Relaxed structures: Fm-3m KCl(100) on R-3m GeSb2Te4(0001)

5 cells of KCl(100) on 6 of GeSb2Te4(0001), with [011] along [1-210]; the film is strained by +0.3% and −3.5% in the plane and +0.6% along its normal. The learned potential PET-MAD placed the film on the substrate, for up to three pairs of terminations. DFT then relaxed up to 6 Å on each side of the interface, with the rest of the substrate held and the rest of the film rigid, and the same atoms of each slab alone.

The strained slab of Fm-3m KCl(100) alone (30 Cl and 30 K atoms), relaxed in r2SCAN+rVV10:
60
Lattice="4.2598 0 0 0 22.1347 0 0 0 28.8" pbc="T T F"
Cl 2.143 1.817 6.572
K 0.013 4.032 6.598
Cl 2.137 6.241 6.571
K 0.006 8.453 6.592
Cl 2.133 10.667 6.572
K 0.005 12.88 6.595
Cl 2.135 15.093 6.572
K 0.007 17.308 6.591
Cl 2.139 19.523 6.567
K 0.014 21.739 6.594
K 2.143 1.803 9.697
Cl 0.011 4.02 9.701
K 2.144 6.234 9.696
Cl 0.011 8.448 9.701
K 2.13 10.661 9.698
Cl 0.001 12.872 9.702
K 2.132 15.081 9.697
Cl 0.007 17.299 9.7
K 2.141 19.512 9.693
Cl 0.01 21.727 9.699
Cl 2.139 1.81 12.831
K 0.009 4.024 12.831
Cl 2.139 6.237 12.831
K 0.009 8.451 12.831
Cl 2.139 10.664 12.831
K 0.009 12.878 12.831
Cl 2.139 15.091 12.831
K 0.009 17.305 12.831
Cl 2.139 19.518 12.831
K 0.009 21.732 12.831
K 2.139 1.81 15.969
Cl 0.009 4.024 15.969
K 2.139 6.237 15.969
Cl 0.009 8.451 15.969
K 2.139 10.664 15.969
Cl 0.009 12.878 15.969
K 2.139 15.091 15.969
Cl 0.009 17.305 15.969
K 2.139 19.518 15.969
Cl 0.009 21.732 15.969
Cl 2.143 1.815 19.103
K 0.016 4.029 19.103
Cl 2.143 6.242 19.103
K 0.016 8.456 19.103
Cl 2.143 10.669 19.103
K 0.016 12.883 19.103
Cl 2.143 15.096 19.103
K 0.016 17.309 19.103
Cl 2.143 19.523 19.103
K 0.016 21.736 19.103
K 2.14 1.812 22.209
Cl 0.008 4.025 22.233
K 2.14 6.238 22.209
Cl 0.008 8.452 22.233
K 2.14 10.665 22.209
Cl 0.008 12.879 22.233
K 2.14 15.092 22.209
Cl 0.008 17.306 22.233
K 2.14 19.519 22.209
Cl 0.008 21.733 22.233
